Relaxed structures from a DFT study of these cases:
- MoOCl4 adsorbed on a full inhibitor layer of butanethiol (bound by BuSH → C4H9* + S* + ½ H2; 2.7 per nm²) on bare W(110)
- the reaction MoOCl4 → MoOCl3* + Cl* at a full inhibitor layer of butanethiol (bound by BuSH → C4H9* + S* + ½ H2; 2.7 per nm²) on bare W(110)
- MoOCl4 adsorbed on a full inhibitor layer of butanethiol (bound by BuSH → C4H9* + S* + ½ H2; 2.7 per nm²), less one molecule per cell, on bare W(110)
- the reaction MoOCl4 → MoOCl3* + Cl* at a full inhibitor layer of butanethiol (bound by BuSH → C4H9* + S* + ½ H2; 2.7 per nm²), less one molecule per cell, on bare W(110)

They can include metastable forms and reference structures, such as a clean host or a free molecule. Learned potentials proposed many of the starting structures, and made any amorphous part.

A slab (C16Cl4H36MoOS4W84), relaxed in r2SCAN+rVV10 with the first 42 atoms held:
146
Lattice="12.9382 0 0 -5.9863 11.47 0 0 0 27.5" pbc="T T F"
W 3.862 0.273 6
W 11.586 0.819 6
W 6.373 1.365 6
W 1.159 1.912 6
W 8.883 2.458 6
W 3.669 3.004 6
W -1.545 3.55 6
W 6.179 4.096 6
W 0.965 4.643 6
W 8.69 5.189 6
W 3.476 5.735 6
W -1.738 6.281 6
W 5.986 6.827 6
W 0.772 7.374 6
W 8.497 7.92 6
W 3.283 8.466 6
W -1.931 9.012 6
W 5.793 9.558 6
W 0.579 10.104 6
W -4.635 10.651 6
W 3.09 11.197 6
W 0 0 8.235
W 7.724 0.546 8.235
W 2.51 1.092 8.235
W 10.235 1.639 8.235
W 5.021 2.185 8.235
W -0.193 2.731 8.235
W 7.531 3.277 8.235
W 2.317 3.823 8.235
W 10.042 4.37 8.235
W 4.828 4.916 8.235
W -0.386 5.462 8.235
W 7.338 6.008 8.235
W 2.124 6.554 8.235
W -3.09 7.101 8.235
W 4.635 7.647 8.235
W -0.579 8.193 8.235
W 7.145 8.739 8.235
W 1.931 9.285 8.235
W -3.283 9.832 8.235
W 4.441 10.378 8.235
W -0.772 10.924 8.235
W -1.541 3.556 10.401
W 3.875 0.261 10.462
W 11.585 0.817 10.492
W 6.366 1.355 10.453
W 1.166 1.909 10.472
W 8.886 2.448 10.469
W 3.662 2.973 10.472
W 6.189 4.1 10.478
W 0.98 4.634 10.466
W 8.704 5.2 10.463
W 3.467 5.737 10.496
W -1.74 6.291 10.484
W 5.966 6.832 10.457
W 0.771 7.378 10.472
W 8.487 7.926 10.467
W 3.274 8.471 10.485
W -1.939 9.013 10.481
W 5.777 9.573 10.505
W 0.589 10.099 10.461
W -4.635 10.673 10.503
W 3.098 11.192 10.492
W 7.754 0.539 12.622
W -0.231 2.797 12.579
W 7.544 3.236 12.61
W 10.045 4.325 12.596
W 4.788 4.837 12.579
W -0.435 5.457 12.648
W 7.18 8.716 12.571
W -0.796 10.937 12.603
W 2.615 1.118 12.666
W 10.253 1.63 12.687
W 5.062 2.191 12.717
W 7.355 6.05 12.697
W 2.133 6.507 12.66
W -3.106 7.132 12.695
W -0.585 8.252 12.661
W 1.88 9.22 12.672
W -3.332 9.802 12.74
W 4.466 10.377 12.728
W 0.076 0.026 12.754
W 2.281 3.871 12.774
W 4.649 7.658 12.758
C 9.299 0.547 14.424
C 4.384 0.902 14.419
S 1.018 1.846 14.366
S 8.485 4.647 14.381
S 5.607 6.091 14.396
S -1.416 6.801 14.412
C -5.034 9.879 14.392
H 10.591 2.392 14.536
H 8.17 0.591 14.612
H 5.586 2.782 14.636
H 2.508 6.329 14.613
H 3.333 0.742 14.729
C 2.356 5.187 14.676
H 7.308 8.996 14.731
H -2.778 9.895 14.694
H 7.234 10.74 14.703
H -1.103 11.391 14.688
H 3.578 11.069 14.893
Cl 4.7 9.061 14.992
H 3.357 4.976 15.07
C 9.958 1.677 15.196
Cl 1.44 9.323 15.173
C 4.967 2.028 15.259
C -3.781 9.937 15.261
H 0.407 4.558 15.463
H 9.206 2.375 15.573
H 4.155 2.645 15.652
H -3.734 10.917 15.747
C 1.351 4.979 15.827
H -3.753 7.86 15.809
H 11.672 0.577 15.854
H 6.708 0.971 15.939
H 1.089 5.958 16.246
C 10.905 1.225 16.293
H -0.842 3.035 16.318
C -3.683 8.832 16.308
C 5.904 1.576 16.373
H 7.032 3.421 16.519
H -1.516 8.879 16.474
H 1.852 3.055 16.676
Mo 3.009 8.829 16.892
H 10.342 0.61 16.997
H 5.341 0.902 17.029
C 11.542 2.399 17.012
C 1.913 4.112 16.957
H -4.559 8.914 16.962
H 2.976 4.345 17.083
C -2.399 8.935 17.116
C 6.468 2.744 17.165
H 10.785 3.02 17.498
Cl 4.213 6.949 17.492
H 5.668 3.326 17.629
H -2.356 9.879 17.666
O 3.449 10.195 17.721
H -0.7 2.06 17.78
H -2.32 8.126 17.842
H 7.132 2.396 17.958
Cl 1.186 8.091 18.134
H 0.122 4.29 18.179
C 1.206 4.354 18.285
H 1.442 5.351 18.66
H 1.513 3.625 19.039

A slab (C16Cl4H36MoOS4W84), relaxed in r2SCAN+rVV10 with the first 42 atoms held:
146
Lattice="12.9382 0 0 -5.9863 11.47 0 0 0 27.5" pbc="T T F"
W 3.862 0.273 6
W 11.586 0.819 6
W 6.373 1.365 6
W 1.159 1.912 6
W 8.883 2.458 6
W 3.669 3.004 6
W -1.545 3.55 6
W 6.179 4.096 6
W 0.965 4.643 6
W 8.69 5.189 6
W 3.476 5.735 6
W -1.738 6.281 6
W 5.986 6.827 6
W 0.772 7.374 6
W 8.497 7.92 6
W 3.283 8.466 6
W -1.931 9.012 6
W 5.793 9.558 6
W 0.579 10.104 6
W -4.635 10.651 6
W 3.09 11.197 6
W 0 0 8.235
W 7.724 0.546 8.235
W 2.51 1.092 8.235
W 10.235 1.639 8.235
W 5.021 2.185 8.235
W -0.193 2.731 8.235
W 7.531 3.277 8.235
W 2.317 3.823 8.235
W 10.042 4.37 8.235
W 4.828 4.916 8.235
W -0.386 5.462 8.235
W 7.338 6.008 8.235
W 2.124 6.554 8.235
W -3.09 7.101 8.235
W 4.635 7.647 8.235
W -0.579 8.193 8.235
W 7.145 8.739 8.235
W 1.931 9.285 8.235
W -3.283 9.832 8.235
W 4.441 10.378 8.235
W -0.772 10.924 8.235
W -1.544 3.553 10.4
W 3.877 0.261 10.462
W 11.587 0.816 10.49
W 6.368 1.354 10.455
W 1.167 1.909 10.471
W 8.885 2.447 10.47
W 3.663 2.972 10.469
W 6.189 4.1 10.476
W 0.978 4.633 10.467
W 8.703 5.201 10.462
W 3.465 5.738 10.495
W -1.74 6.29 10.485
W 5.965 6.833 10.456
W 0.773 7.378 10.475
W 8.487 7.926 10.467
W 3.273 8.471 10.486
W -1.938 9.012 10.481
W 5.778 9.575 10.505
W 0.59 10.1 10.462
W -4.634 10.674 10.504
W 3.097 11.192 10.494
W 7.758 0.54 12.631
W -0.234 2.792 12.574
W 7.544 3.24 12.609
W 10.042 4.324 12.592
W 4.785 4.834 12.575
W -0.442 5.457 12.649
W 7.182 8.717 12.572
W -0.792 10.937 12.606
W 2.619 1.116 12.664
W 10.255 1.622 12.694
W 5.062 2.191 12.717
W 7.346 6.05 12.698
W 2.131 6.506 12.665
W -3.111 7.13 12.693
W -0.585 8.255 12.658
W 1.884 9.221 12.681
W -3.33 9.803 12.742
W 4.47 10.375 12.722
W 0.08 0.028 12.756
W 2.28 3.869 12.769
W 4.65 7.654 12.754
C 4.389 0.907 14.424
S 1.034 1.868 14.365
S 8.485 4.66 14.381
S 5.588 6.076 14.397
S -1.424 6.818 14.407
C -5.028 9.885 14.393
C 9.293 0.579 14.46
H 10.631 2.398 14.475
H 8.165 0.642 14.637
H 5.583 2.794 14.628
H 3.338 0.743 14.732
C 2.27 5.192 14.683
H 2.48 6.32 14.66
H 7.316 8.999 14.729
H -2.771 9.895 14.692
H 7.24 10.745 14.709
H -1.091 11.402 14.7
H 3.571 11.107 14.936
Cl 4.735 9.076 14.969
H 3.238 4.903 15.112
C 9.982 1.724 15.176
Cl 1.493 9.285 15.189
C 4.96 2.046 15.254
H 0.325 4.406 15.323
C -3.774 9.94 15.26
H 9.247 2.464 15.504
H 4.141 2.666 15.628
C 1.17 4.969 15.737
H -3.723 10.919 15.746
H -3.748 7.862 15.81
H 6.71 1.032 15.986
H 0.756 5.936 16.04
H 11.185 0.281 16.248
H 11.859 1.897 16.23
C 10.922 1.341 16.323
C -3.678 8.835 16.308
C 5.884 1.627 16.391
H 6.992 3.486 16.533
H -1.511 8.88 16.478
H 2.124 3.293 16.692
Mo 3.114 8.765 16.871
H 5.32 0.955 17.047
C 1.69 4.259 16.982
H -4.553 8.918 16.961
C -2.395 8.938 17.118
C 6.405 2.823 17.174
H 2.499 4.856 17.417
Cl 4.497 7.017 17.505
H -0.222 3.445 17.604
H 5.58 3.41 17.585
C 10.28 1.646 17.671
H -2.352 9.883 17.667
O 3.465 10.142 17.719
H 9.319 1.14 17.772
H 10.118 2.721 17.781
H -2.32 8.129 17.845
H 7.038 2.506 18.003
C 0.594 4.044 18.015
Cl 1.368 7.794 18.062
H 0.176 5.002 18.333
H 10.915 1.311 18.491
H 0.972 3.534 18.902

A slab (C16Cl4H36MoOS4W84, net moment 0.8 μB), relaxed in r2SCAN+rVV10 with the first 42 atoms held:
146
Lattice="12.9382 0 0 -5.9863 11.47 0 0 0 27.5" pbc="T T F"
W 3.862 0.273 6
W 11.586 0.819 6
W 6.373 1.365 6
W 1.159 1.912 6
W 8.883 2.458 6
W 3.669 3.004 6
W -1.545 3.55 6
W 6.179 4.096 6
W 0.965 4.643 6
W 8.69 5.189 6
W 3.476 5.735 6
W -1.738 6.281 6
W 5.986 6.827 6
W 0.772 7.374 6
W 8.497 7.92 6
W 3.283 8.466 6
W -1.931 9.012 6
W 5.793 9.558 6
W 0.579 10.104 6
W -4.635 10.651 6
W 3.09 11.197 6
W 0 0 8.235
W 7.724 0.546 8.235
W 2.51 1.092 8.235
W 10.235 1.639 8.235
W 5.021 2.185 8.235
W -0.193 2.731 8.235
W 7.531 3.277 8.235
W 2.317 3.823 8.235
W 10.042 4.37 8.235
W 4.828 4.916 8.235
W -0.386 5.462 8.235
W 7.338 6.008 8.235
W 2.124 6.554 8.235
W -3.09 7.101 8.235
W 4.635 7.647 8.235
W -0.579 8.193 8.235
W 7.145 8.739 8.235
W 1.931 9.285 8.235
W -3.283 9.832 8.235
W 4.441 10.378 8.235
W -0.772 10.924 8.235
W -1.541 3.555 10.4
W 3.876 0.261 10.463
W 11.586 0.816 10.493
W 6.366 1.355 10.453
W 1.166 1.908 10.472
W 8.886 2.449 10.47
W 3.662 2.972 10.473
W 6.189 4.101 10.478
W 0.979 4.633 10.466
W 8.704 5.201 10.462
W 3.467 5.736 10.495
W -1.74 6.29 10.484
W 5.967 6.833 10.457
W 0.771 7.378 10.471
W 8.487 7.926 10.468
W 3.274 8.471 10.484
W -1.94 9.013 10.481
W 5.777 9.573 10.505
W 0.589 10.1 10.461
W -4.635 10.673 10.505
W 3.098 11.193 10.491
W 7.755 0.54 12.623
W -0.23 2.797 12.579
W 7.545 3.24 12.611
W 10.045 4.326 12.595
W 4.789 4.837 12.577
W -0.435 5.457 12.647
W 7.179 8.716 12.574
W -0.794 10.934 12.607
W 2.617 1.116 12.667
W 10.254 1.631 12.687
W 5.063 2.191 12.716
W 7.353 6.051 12.698
W 2.132 6.505 12.66
W -3.106 7.13 12.697
W -0.584 8.25 12.658
W 1.882 9.219 12.668
W -3.331 9.801 12.741
W 4.466 10.378 12.727
W 0.076 0.027 12.756
W 2.281 3.869 12.776
W 4.646 7.659 12.755
C 9.302 0.552 14.425
C 4.384 0.903 14.419
S 1.018 1.847 14.367
S 8.487 4.653 14.384
S 5.603 6.093 14.396
S -1.409 6.805 14.414
C -5.032 9.877 14.395
H 10.591 2.397 14.536
H 8.173 0.592 14.614
H 5.584 2.784 14.637
H 2.51 6.328 14.612
H 3.333 0.743 14.73
C 2.358 5.186 14.679
H 7.309 8.995 14.734
H -2.776 9.894 14.695
H 7.238 10.739 14.706
H -1.103 11.391 14.688
H 3.589 11.076 14.889
Cl 4.693 9.059 15.014
H 3.359 4.973 15.071
C 9.959 1.683 15.196
Cl 1.452 9.32 15.198
C 4.967 2.029 15.26
C -3.778 9.937 15.262
H 0.41 4.559 15.469
H 9.207 2.381 15.573
H 4.154 2.644 15.654
H -3.731 10.917 15.748
C 1.353 4.982 15.83
H -3.749 7.859 15.81
H 11.673 0.584 15.853
H 6.711 0.976 15.936
H 1.088 5.962 16.245
C 10.907 1.232 16.293
H -0.841 3.042 16.318
C -3.68 8.832 16.309
C 5.905 1.576 16.372
H 7.03 3.424 16.52
H -1.515 8.88 16.475
H 1.856 3.062 16.684
Mo 3.011 8.831 16.922
H 10.344 0.617 16.997
H 5.345 0.9 17.027
C 11.545 2.406 17.013
C 1.916 4.12 16.963
H -4.556 8.914 16.962
H 2.98 4.352 17.089
C -2.397 8.936 17.118
C 6.467 2.745 17.166
H 10.788 3.026 17.5
Cl 4.22 6.975 17.534
H 5.665 3.325 17.63
H -2.354 9.88 17.668
O 3.475 10.195 17.742
H -0.695 2.065 17.778
H -2.319 8.125 17.843
H 7.132 2.398 17.958
H 0.124 4.297 18.184
Cl 1.189 8.124 18.157
C 1.209 4.361 18.291
H 1.443 5.357 18.668
H 1.515 3.633 19.045

A slab (C16H36S4W84), relaxed in r2SCAN+rVV10 with the first 42 atoms held:
140
Lattice="12.9382 0 0 -5.9863 11.47 0 0 0 25" pbc="T T F"
W 3.862 0.273 6
W 11.586 0.819 6
W 6.373 1.365 6
W 1.159 1.912 6
W 8.883 2.458 6
W 3.669 3.004 6
W -1.545 3.55 6
W 6.179 4.096 6
W 0.965 4.643 6
W 8.69 5.189 6
W 3.476 5.735 6
W -1.738 6.281 6
W 5.986 6.827 6
W 0.772 7.374 6
W 8.497 7.92 6
W 3.283 8.466 6
W -1.931 9.012 6
W 5.793 9.558 6
W 0.579 10.104 6
W -4.635 10.651 6
W 3.09 11.197 6
W 0 0 8.235
W 7.724 0.546 8.235
W 2.51 1.092 8.235
W 10.235 1.639 8.235
W 5.021 2.185 8.235
W -0.193 2.731 8.235
W 7.531 3.277 8.235
W 2.317 3.823 8.235
W 10.042 4.37 8.235
W 4.828 4.916 8.235
W -0.386 5.462 8.235
W 7.338 6.008 8.235
W 2.124 6.554 8.235
W -3.09 7.101 8.235
W 4.635 7.647 8.235
W -0.579 8.193 8.235
W 7.145 8.739 8.235
W 1.931 9.285 8.235
W -3.283 9.832 8.235
W 4.441 10.378 8.235
W -0.772 10.924 8.235
W -1.548 3.553 10.407
W 3.879 0.262 10.465
W 11.591 0.822 10.486
W 6.371 1.354 10.461
W 1.166 1.91 10.472
W 8.882 2.452 10.475
W 3.666 2.978 10.482
W 6.186 4.104 10.487
W 0.979 4.633 10.477
W 8.697 5.197 10.471
W 3.461 5.728 10.498
W -1.743 6.287 10.489
W 5.971 6.835 10.456
W 0.765 7.366 10.47
W 8.484 7.923 10.474
W 3.266 8.469 10.458
W -1.942 9.012 10.489
W 5.792 9.574 10.478
W 0.586 10.096 10.458
W -4.632 10.673 10.512
W 3.103 11.205 10.472
W 7.775 0.514 12.635
W -0.238 2.79 12.589
W 7.539 3.225 12.632
W 10.029 4.327 12.623
W 4.8 4.871 12.599
W -0.451 5.452 12.644
W 7.154 8.751 12.61
W 1.916 9.195 12.592
W 4.438 10.37 12.649
W -0.771 10.923 12.631
W 0.071 0.037 12.741
W 2.622 1.103 12.67
W 10.26 1.623 12.687
W 5.067 2.203 12.721
W 7.353 6.052 12.711
W 2.127 6.512 12.688
W -3.109 7.132 12.692
W 4.64 7.693 12.666
W -0.559 8.248 12.679
W -3.321 9.8 12.731
W 2.275 3.868 12.768
C 9.441 0.317 14.354
C 4.399 0.909 14.43
S 1.095 1.961 14.38
S 8.448 4.609 14.415
S 5.573 6.293 14.408
S -1.429 6.822 14.417
C -5.08 9.903 14.428
H 8.339 0.18 14.615
H 10.604 2.21 14.644
H 5.534 2.854 14.572
H 3.349 0.746 14.746
C 2.325 5.236 14.679
H 2.682 6.318 14.676
H -2.823 9.823 14.733
H 3.895 10.79 14.675
H 7.243 10.802 14.73
H -1.082 11.401 14.702
H 7.204 9.064 14.779
H 3.264 4.8 15.051
C 10.011 1.419 15.236
C 4.997 2.056 15.228
C -3.819 9.904 15.295
H 0.407 4.526 15.464
H 9.194 2.02 15.647
H 6.809 1.055 15.749
H 4.191 2.638 15.685
C 1.255 5.145 15.778
H -3.869 7.816 15.782
H -3.733 10.871 15.801
H 11.766 0.367 15.857
H 0.838 6.144 15.943
C 10.963 0.948 16.324
C 6.047 1.655 16.257
C -3.795 8.769 16.315
H -0.862 2.793 16.45
H 6.546 2.559 16.621
H -1.644 8.774 16.58
H 8.244 8.856 16.934
H 10.419 0.261 16.982
H 2.049 3.551 16.985
C 11.543 2.109 17.113
C 1.81 4.616 17.098
H -1.005 11.416 17.066
C -2.551 8.801 17.189
H 2.757 5.124 17.318
C 5.44 0.874 17.414
H 10.756 2.677 17.614
H -2.525 9.706 17.802
H 4.671 1.46 17.923
H -0.69 1.765 17.873
H -2.522 7.941 17.86
H -0.128 4.367 18.046
H 6.202 0.609 18.15
C 0.843 4.82 18.257
H 0.673 5.886 18.431
H 1.223 4.385 19.184

A slab (C16Cl4H36MoOS4W84), relaxed in r2SCAN+rVV10 with the first 42 atoms held:
146
Lattice="12.9382 0 0 -5.9863 11.47 0 0 0 27.5" pbc="T T F"
W 3.862 0.273 6
W 11.586 0.819 6
W 6.373 1.365 6
W 1.159 1.912 6
W 8.883 2.458 6
W 3.669 3.004 6
W -1.545 3.55 6
W 6.179 4.096 6
W 0.965 4.643 6
W 8.69 5.189 6
W 3.476 5.735 6
W -1.738 6.281 6
W 5.986 6.827 6
W 0.772 7.374 6
W 8.497 7.92 6
W 3.283 8.466 6
W -1.931 9.012 6
W 5.793 9.558 6
W 0.579 10.104 6
W -4.635 10.651 6
W 3.09 11.197 6
W 0 0 8.235
W 7.724 0.546 8.235
W 2.51 1.092 8.235
W 10.235 1.639 8.235
W 5.021 2.185 8.235
W -0.193 2.731 8.235
W 7.531 3.277 8.235
W 2.317 3.823 8.235
W 10.042 4.37 8.235
W 4.828 4.916 8.235
W -0.386 5.462 8.235
W 7.338 6.008 8.235
W 2.124 6.554 8.235
W -3.09 7.101 8.235
W 4.635 7.647 8.235
W -0.579 8.193 8.235
W 7.145 8.739 8.235
W 1.931 9.285 8.235
W -3.283 9.832 8.235
W 4.441 10.378 8.235
W -0.772 10.924 8.235
W -1.546 3.566 10.417
W 5.967 6.822 10.45
W 8.482 7.922 10.428
W 3.873 0.27 10.482
W 11.58 0.834 10.476
W 6.356 1.348 10.452
W 1.162 1.91 10.47
W 8.903 2.465 10.475
W 3.669 2.968 10.456
W 6.195 4.097 10.467
W 0.996 4.648 10.455
W 8.713 5.194 10.48
W 3.472 5.738 10.507
W -1.726 6.293 10.461
W 0.786 7.388 10.506
W 3.269 8.453 10.512
W -1.922 9.027 10.495
W 5.765 9.563 10.483
W 0.568 10.099 10.495
W -4.631 10.676 10.489
W 3.085 11.193 10.476
W 7.183 8.689 12.513
W 7.762 0.561 12.621
W -0.206 2.789 12.573
W 7.536 3.215 12.59
W 4.797 4.828 12.564
W -0.346 5.453 12.603
W -3.14 7.179 12.599
W 2.587 1.139 12.698
W 10.257 1.659 12.68
W 5.049 2.18 12.708
W 2.297 3.862 12.747
W 10.067 4.398 12.685
W 7.342 6.031 12.715
W -0.644 8.197 12.719
W 1.928 9.255 12.718
W -3.355 9.834 12.697
W 4.51 10.43 12.673
W -0.771 10.935 12.702
W -5.949 11.463 12.729
W 2.145 6.526 12.85
W 4.636 7.639 12.841
S -1.737 6.335 14.334
C -5.08 9.85 14.316
C 9.276 0.587 14.423
S 0.827 1.615 14.362
S 8.371 4.527 14.393
S 5.627 6.055 14.413
C 4.262 1.114 14.504
H 8.151 0.639 14.623
H 10.666 2.339 14.597
H 5.545 2.948 14.575
H 7.271 8.919 14.564
H 7.137 10.658 14.647
O 2.014 9.613 14.725
H 3.177 1.042 14.759
C 2.278 4.774 14.75
H 2.264 5.956 14.753
Cl 4.842 9.162 14.825
Cl -0.664 9.537 14.781
H -2.922 9.747 14.843
H 4.666 0.185 14.906
H 3.529 11.09 14.854
Mo 2.693 8.005 15.146
C 9.976 1.667 15.228
H 3.268 4.677 15.21
C 4.887 2.277 15.251
C -3.927 9.856 15.317
H 0.554 3.631 15.473
H 9.252 2.396 15.603
H 4.118 2.97 15.59
C 1.189 4.457 15.789
H 8.813 7.773 15.8
H -3.887 10.83 15.815
H 11.537 0.378 15.941
H 0.513 5.31 15.871
H 6.625 1.261 16.007
C -4.07 8.726 16.34
C 10.839 1.112 16.355
C 5.793 1.856 16.402
Cl 0.874 7.554 16.529
H 6.891 3.72 16.582
H 11.447 1.923 16.765
H 7.899 8.856 16.837
Cl 4.022 7.138 16.917
H -1.997 8.421 16.917
H 5.217 1.183 17.047
H 2.402 3.258 17.103
H 3.403 11.121 17.075
C 6.3 3.046 17.204
C 1.762 4.149 17.167
C -2.953 8.683 17.371
C 9.992 0.481 17.454
H 2.404 4.975 17.484
H 5.466 3.623 17.611
H 9.31 1.216 17.889
H 0.032 3.073 17.915
H -2.836 9.649 17.87
H 6.923 2.72 18.038
H -3.171 7.938 18.138
C 0.664 3.92 18.195
H 10.621 0.091 18.255
H 0.025 4.802 18.274
H 1.076 3.713 19.184

A slab (C16Cl4H36MoOS4W84), relaxed in r2SCAN+rVV10 with the first 42 atoms held:
146
Lattice="12.9382 0 0 -5.9863 11.47 0 0 0 27.5" pbc="T T F"
W 3.862 0.273 6
W 11.586 0.819 6
W 6.373 1.365 6
W 1.159 1.912 6
W 8.883 2.458 6
W 3.669 3.004 6
W -1.545 3.55 6
W 6.179 4.096 6
W 0.965 4.643 6
W 8.69 5.189 6
W 3.476 5.735 6
W -1.738 6.281 6
W 5.986 6.827 6
W 0.772 7.374 6
W 8.497 7.92 6
W 3.283 8.466 6
W -1.931 9.012 6
W 5.793 9.558 6
W 0.579 10.104 6
W -4.635 10.651 6
W 3.09 11.197 6
W 0 0 8.235
W 7.724 0.546 8.235
W 2.51 1.092 8.235
W 10.235 1.639 8.235
W 5.021 2.185 8.235
W -0.193 2.731 8.235
W 7.531 3.277 8.235
W 2.317 3.823 8.235
W 10.042 4.37 8.235
W 4.828 4.916 8.235
W -0.386 5.462 8.235
W 7.338 6.008 8.235
W 2.124 6.554 8.235
W -3.09 7.101 8.235
W 4.635 7.647 8.235
W -0.579 8.193 8.235
W 7.145 8.739 8.235
W 1.931 9.285 8.235
W -3.283 9.832 8.235
W 4.441 10.378 8.235
W -0.772 10.924 8.235
W 6.354 1.362 10.436
W -1.542 3.554 10.424
W 0.993 4.646 10.441
W 8.47 7.933 10.446
W 3.871 0.263 10.498
W 11.578 0.823 10.486
W 1.168 1.904 10.473
W 8.904 2.463 10.475
W 3.669 2.97 10.456
W 6.194 4.103 10.459
W 8.713 5.193 10.474
W 3.474 5.748 10.489
W -1.724 6.281 10.454
W 5.971 6.839 10.467
W 0.792 7.382 10.496
W 3.264 8.454 10.514
W -1.922 9.012 10.486
W 5.765 9.549 10.498
W 0.562 10.101 10.482
W -4.633 10.666 10.495
W 3.083 11.193 10.477
W 7.725 0.565 12.615
W -0.194 2.759 12.595
W 7.517 3.216 12.577
W 4.793 4.845 12.554
W -0.346 5.413 12.589
W -3.153 7.14 12.572
W 7.233 8.752 12.644
W -0.757 10.965 12.639
W 2.56 1.134 12.714
W 10.242 1.655 12.693
W 5.024 2.201 12.719
W 2.319 3.881 12.654
W 10.063 4.387 12.685
W 7.349 6.039 12.709
W -0.635 8.144 12.696
W 1.864 9.278 12.711
W -3.323 9.802 12.73
W 4.475 10.422 12.688
W 6.946 11.451 12.675
W 4.623 7.647 12.804
W 2.122 6.52 12.908
S -1.754 6.287 14.309
C 9.243 0.583 14.416
S 0.764 1.498 14.389
S 8.352 4.511 14.387
S 5.613 6.084 14.395
H 5.504 3.084 14.547
H 8.119 0.665 14.615
C 4.296 1.212 14.584
H 10.668 2.309 14.6
H 2.611 3.846 14.586
C -4.906 9.597 14.598
Cl -1.402 9.567 14.602
C 2.167 4.897 14.745
O 1.854 9.641 14.686
H -3.92 10.124 14.734
Cl 4.69 9.103 14.83
H 3.469 11.077 14.845
H 3.236 1.045 14.875
H 7.373 10.416 14.938
H 4.823 0.334 14.952
Mo 2.415 7.973 15.136
C 9.968 1.639 15.229
C 4.883 2.424 15.272
H 0.25 4.025 15.271
H 3.025 5.292 15.295
H 8.805 7.783 15.486
H 9.265 2.38 15.622
H 4.108 3.114 15.605
H 7.072 7.931 15.63
C 1.03 4.636 15.735
C 8.002 8.503 15.678
H 11.487 0.281 15.897
H 6.713 1.573 16.015
H 0.549 5.569 16.014
C 10.83 1.039 16.334
C 5.836 2.091 16.418
Cl 0.541 7.801 16.502
H 6.757 4.052 16.581
H 11.483 1.814 16.741
H 1.87 2.932 16.767
Cl 3.72 7.077 16.895
C 1.529 3.949 17.006
H 5.329 1.373 17.072
C 8.144 9.077 17.086
H 3.347 11.103 17.066
C 6.243 3.324 17.211
H -3.856 9.64 17.153
H 7.335 9.796 17.264
C 9.977 0.433 17.442
H 2.399 4.495 17.386
H 5.365 3.818 17.636
H -0.45 3.406 17.715
H 9.334 1.19 17.899
H 6.909 3.058 18.033
H 8.919 7.263 17.982
C 0.452 3.904 18.081
H 7.164 7.431 18.094
C 8.108 7.979 18.141
H 10.605 0.008 18.226
H 0.168 4.916 18.377
H 0.79 3.372 18.972
H 8.213 8.386 19.147
